Relaxed point defects in CeUSb2 (P4/mmm)

Each is one defect in a periodic cell, named by the atoms that it adds and removes. Nearby atoms may have rearranged, and its site needn't be the most stable one. Unless it was free, the lattice is the bulk crystal's, which may come from another functional.

One Ce vacancy (Ce11Sb24U12, net moment 43.7 μB), relaxed in r2SCAN:
47
Lattice="-4.5234 -9.0468 -6.4016 4.5234 -9.0468 6.4016 -4.5234 -22.617 12.8031" pbc="T T T"
Sb -4.52 -13.574 -3.198
Ce -4.476 -18.105 -0.001
Sb -2.27 -15.826 -0.005
Ce -4.52 -13.581 0.004
Ce -0.005 -13.604 -0.002
Sb -2.263 -11.309 -0.013
Ce 0 -9.047 0
Sb -2.252 -6.781 -0.009
U -2.233 -15.851 3.149
U -6.782 -24.875 3.2
Sb -4.512 -22.604 3.223
U -2.228 -20.329 3.16
Sb -4.521 -18.086 3.199
Sb 0.005 -18.094 3.151
Sb 0.01 -13.565 3.199
U -2.264 -11.313 3.195
Sb 0.004 -9.05 3.203
U 2.286 -6.805 3.243
U 2.289 -11.285 3.254
Sb -6.8 -29.405 6.4
Ce -4.542 -27.157 6.393
Sb -2.256 -24.9 6.411
Ce -4.516 -22.631 6.445
Sb -2.262 -20.355 6.402
Ce -0.008 -18.079 6.358
Sb -2.267 -15.811 6.392
Ce 0.018 -13.553 6.41
Sb -2.262 -11.308 6.402
Sb 2.277 -11.306 6.403
U -6.813 -29.425 9.55
U -6.81 -33.905 9.56
Sb -4.527 -31.661 9.6
U -2.259 -29.397 9.608
Sb -4.534 -27.146 9.604
Sb -0.002 -22.625 9.604
U -2.296 -20.381 9.643
Sb -0.011 -18.107 9.58
U 2.258 -15.836 9.603
U -2.291 -24.859 9.654
Sb -4.528 -22.617 9.652
Sb -2.271 -33.93 12.812
Sb -2.26 -29.402 12.816
Ce -4.518 -27.107 12.806
Ce -0.003 -27.13 12.799
Sb -2.254 -24.884 12.808
Ce -0.047 -22.605 12.805
Sb -0.004 -27.137 16.002

One U vacancy (Ce12Sb24U11, net moment 41.8 μB), relaxed in r2SCAN:
47
Lattice="-4.5234 -9.0468 -6.4016 4.5234 -9.0468 6.4016 -4.5234 -22.617 12.8031" pbc="T T T"
Sb -4.495 -13.553 -3.203
Ce -4.523 -18.106 -0.006
Sb -2.257 -15.84 0.001
Ce -4.511 -13.575 -0.008
Ce 0.022 -13.596 0.03
Sb -2.255 -11.303 -0.005
Ce -0.022 -9.021 -0.03
Ce -0.023 -4.541 -0.023
U -6.78 -24.885 3.205
Sb -4.52 -22.598 3.201
U -2.264 -20.361 3.192
Sb -4.523 -18.094 3.201
Sb -0.051 -18.146 3.195
U -2.217 -15.84 3.203
Sb -0.06 -13.526 3.203
U 2.256 -11.365 3.198
U -2.267 -11.302 3.196
Sb 0.019 -9.057 3.197
U 2.262 -6.785 3.201
Sb -6.792 -29.409 6.283
Ce -9.024 -31.647 6.424
Sb -2.267 -29.406 6.405
Ce -4.554 -27.173 6.435
Sb -2.264 -24.881 6.393
Ce -4.536 -22.612 6.409
Sb -2.259 -20.353 6.41
Ce 0.031 -18.061 6.368
Sb -2.257 -15.828 6.398
Ce 0.026 -13.589 6.378
Sb 2.266 -11.313 6.395
Sb 2.268 -15.825 6.52
U -6.779 -33.869 9.605
Sb -4.463 -31.708 9.6
U -2.307 -29.394 9.6
Sb -4.472 -27.088 9.609
U -2.259 -24.873 9.611
Sb -4.551 -22.634 9.604
Sb -0.003 -22.636 9.602
U -2.273 -20.359 9.572
Sb 0 -18.094 9.602
U 2.273 -15.828 9.632
Sb -2.268 -33.931 12.808
Sb -2.267 -29.394 12.803
Ce -0.001 -27.128 12.809
Sb -2.266 -24.874 12.809
Ce -0.026 -22.598 12.827
Sb -0.019 -27.131 16.007

One Sb vacancy (Ce12Sb23U12, net moment 49 μB), relaxed in r2SCAN:
47
Lattice="-4.5234 -9.0468 -6.4016 4.5234 -9.0468 6.4016 -4.5234 -22.617 12.8031" pbc="T T T"
Sb -4.523 -13.569 -3.202
U -2.263 -11.304 -3.205
U -2.257 -6.784 -3.105
Ce -4.523 -18.094 0
Sb -2.24 -15.832 0.001
Ce -4.526 -13.581 -0.009
Ce -0.046 -13.529 -0.002
Sb -2.259 -11.316 -0.001
Ce 0.007 -9.051 0.009
Sb -2.26 -6.783 0.006
U -6.783 -24.883 3.205
Sb -4.524 -22.618 3.202
U -2.262 -20.355 3.198
Sb -4.521 -18.092 3.2
Sb 0.012 -18.08 3.189
U -2.255 -15.83 3.196
Sb 0.01 -13.582 3.189
U -2.268 -11.31 3.206
U 2.259 -11.312 3.197
Sb -0.003 -9.049 3.202
Sb -2.283 -29.402 6.4
Ce -4.493 -27.113 6.402
Sb -6.785 -24.907 6.403
Sb -2.275 -24.893 6.404
Ce -4.536 -22.621 6.396
Sb -2.264 -20.358 6.396
Ce 0 -18.094 6.402
Sb -2.264 -15.824 6.402
Ce 0.003 -13.559 6.41
Sb 2.275 -11.294 6.399
Ce 4.493 -9.074 6.401
U -2.266 -20.356 9.507
Sb -4.537 -31.656 9.59
U -2.265 -29.401 9.604
Sb -4.538 -27.152 9.589
U -2.259 -24.875 9.606
Sb -4.509 -22.606 9.616
Sb -0.01 -22.605 9.614
Sb -0.012 -18.107 9.614
U 2.262 -15.833 9.606
Sb -2.262 -29.402 12.803
Ce -4.511 -27.136 12.809
Ce -0.007 -27.137 12.794
Sb -2.262 -24.851 12.801
Ce 0.046 -22.658 12.805
U -2.259 -29.403 16.003
Sb 0.014 -27.149 16.016
